Relaxed surfaces of GePb2SnTe4 (R3m)

Miller indices refer to the conventional cell with roughly a = 4.5 Å, c = 44.8 Å. A slab's termination, or an adsorbate's site, needn't be the most stable one. Unless it was free, the lattice is the bulk crystal's, which may come from another functional.

A (01-18) slab (4 Ge, 8 Pb, 4 Sn and 16 Te atoms), relaxed in r2SCAN with the first 16 atoms held:
32
Lattice="4.4702 0 0 0 18.2461 0 0 0 24.3244" pbc="T T F"
Te 2.235 11.328 10.402
Te 2.235 2.39 10.529
Te 2.235 16.096 10.543
Pb 0 13.904 10.605
Sn 0 0.286 10.65
Pb 0 4.964 10.73
Te 2.235 7.157 10.67
Ge 0 9.422 10.659
Te 0 9.138 13.594
Te 0 0.2 13.721
Te 0 13.905 13.736
Pb 2.235 11.714 13.797
Sn 2.235 16.342 13.843
Pb 2.235 2.774 13.922
Te 0 4.967 13.862
Ge 2.235 7.231 13.851
Te 0 0.127 7.542
Te 0 13.548 7.48
Pb 2.235 16.283 7.496
Sn 2.235 2.676 7.565
Te 0 4.679 7.561
Pb 2.235 7.301 7.619
Te 0 9.372 7.736
Ge 2.235 11.749 7.656
Ge 0 5.118 16.618
Te 2.235 6.902 16.734
Pb 0 9.497 16.675
Sn 0 14.12 16.739
Pb 0 0.562 16.813
Te 2.235 11.591 16.908
Te 2.235 16.135 16.883
Te 2.235 2.673 17.003

A (01-18) slab (8 Ge, 16 Pb, 8 Sn and 32 Te atoms), relaxed in r2SCAN with the first 16 atoms held:
64
Lattice="4.4702 0 0 0 36.4922 0 0 0 27.1884" pbc="T T F"
Te 0 9.138 13.594
Te 0 27.384 13.594
Te 0 0.2 13.721
Te 0 13.905 13.736
Te 0 18.446 13.721
Te 0 32.151 13.736
Pb 2.235 11.714 13.797
Sn 2.235 16.342 13.843
Pb 2.235 29.96 13.797
Sn 2.235 34.588 13.843
Pb 2.235 2.774 13.922
Te 0 4.967 13.862
Ge 2.235 7.231 13.851
Pb 2.235 21.02 13.922
Te 0 23.213 13.862
Ge 2.235 25.477 13.851
Te 0 23.112 7.116
Te 0 13.646 7.235
Te 0 18.523 7.243
Te 0 4.629 7.262
Te 0 9.44 7.273
Pb 2.235 16.392 7.35
Te 0 27.861 7.276
Te 0 36.437 7.284
Sn 2.235 2.641 7.422
Pb 2.235 7.312 7.432
Sn 2.235 21.054 7.402
Ge 2.235 11.865 7.495
Pb 2.235 25.357 7.534
Pb 2.235 34.408 7.45
Ge 2.235 29.512 7.765
Ge 0 9.557 10.014
Te 2.235 11.413 10.225
Te 2.235 2.33 10.345
Pb 0 14.036 10.311
Sn 0 18.647 10.297
Te 2.235 20.764 10.327
Sn 0 0.245 10.362
Pb 0 5.028 10.371
Te 2.235 7.174 10.449
Te 2.235 16.214 10.381
Te 2.235 25.434 10.522
Te 2.235 29.489 10.497
Te 2.235 34.255 10.471
Pb 0 32.048 10.64
Pb 0 23.216 10.805
Ge 0 27.516 10.81
Ge 0 5.084 16.573
Te 2.235 6.908 16.637
Pb 0 9.499 16.625
Te 2.235 25.455 16.583
Sn 0 14.153 16.702
Pb 0 0.503 16.784
Te 2.235 11.601 16.842
Te 2.235 16.157 16.801
Pb 0 18.944 16.811
Sn 0 32.252 16.787
Te 2.235 34.428 16.773
Te 2.235 2.678 16.938
Te 2.235 20.997 16.924
Te 2.235 30.034 16.89
Pb 0 27.696 17.298
Ge 0 24.304 18.156
Te 0 26.192 19.893

A (0 1 -1 11) slab (4 Ge, 8 Pb, 4 Sn and 16 Te atoms), relaxed in r2SCAN with the first 12 atoms held:
32
Lattice="4.4702 0 0 2.2351 20.6843 0 0 0 25.0854" pbc="T T F"
Sn 4.47 5.721 10.785
Te 2.235 7.818 10.99
Pb 4.47 10.33 11.586
Te 2.235 12.506 11.865
Ge 4.47 14.745 12.203
Te 2.235 16.669 12.244
Pb 4.47 19.183 12.842
Te 4.47 0.673 13.119
Sn 2.235 3.064 13.601
Te 4.47 5.162 13.806
Pb 2.235 7.673 14.402
Te 4.47 9.85 14.681
Pb 2.235 4.026 7.379
Te 4.47 6.013 7.585
Sn 2.235 8.613 8.122
Te 4.47 10.563 8.312
Pb 2.235 13.145 8.896
Te 4.47 15.255 9.141
Ge 2.235 17.379 9.552
Te 4.47 19.309 9.589
Pb 4.47 1.015 10.049
Te 2.235 3.274 10.332
Ge 2.235 12.259 15.111
Te 4.47 14.063 15.113
Pb 2.235 16.559 15.435
Te 4.47 18.606 15.952
Sn 4.47 0.41 16.16
Te 2.235 2.386 16.527
Pb 4.47 5.141 16.959
Te 2.235 7.146 17.418
Ge 4.47 9.895 17.461
Te 2.235 11.617 17.783

A (01-15) slab (6 Ge, 12 Pb, 6 Sn and 24 Te atoms), relaxed in r2SCAN with the first 18 atoms held:
48
Lattice="8.9405 0 0 2.2351 16.37 0 0 0 25.0938" pbc="T T F"
Ge 4.47 14.774 10.768
Ge 8.94 14.774 10.768
Te 2.235 12.555 11.22
Te 6.705 12.555 11.22
Pb 4.47 10.416 11.707
Pb 8.94 10.416 11.707
Te 2.235 7.852 12.012
Te 6.705 7.852 12.012
Sn 4.47 5.812 12.541
Sn 8.94 5.812 12.541
Te 2.235 3.402 12.911
Te 6.705 3.402 12.911
Pb 4.47 1.264 13.399
Pb 8.94 1.264 13.399
Te 4.47 15.068 13.702
Te 8.94 15.068 13.702
Ge 2.235 13.248 14.326
Ge 6.705 13.248 14.326
Ge 2.226 15.791 7.674
Te 4.459 14.202 7.834
Te 8.954 14.185 7.835
Pb 2.245 12.081 8.217
Pb 6.686 11.913 8.305
Te 4.492 9.461 8.479
Te 8.925 9.492 8.558
Sn 2.24 7.542 9.012
Sn 6.707 7.529 8.996
Te 4.466 5.042 9.409
Te 8.955 5.003 9.424
Pb 2.281 2.975 9.816
Pb 6.679 3.005 9.815
Te 8.944 0.22 10.303
Te 4.464 0.222 10.381
Te 4.477 10.891 14.776
Te 8.935 10.891 14.821
Pb 2.326 8.718 15.045
Pb 6.631 8.673 15.051
Te 4.466 6.233 15.586
Te 8.946 6.21 15.579
Sn 2.237 4.043 15.895
Sn 6.742 4.199 15.86
Te 8.939 1.834 16.448
Te 4.443 1.841 16.572
Pb 8.909 15.854 16.705
Pb 4.496 16.099 16.656
Te 6.747 13.549 17.102
Te 2.165 13.569 17.118
Ge 8.949 11.957 17.406
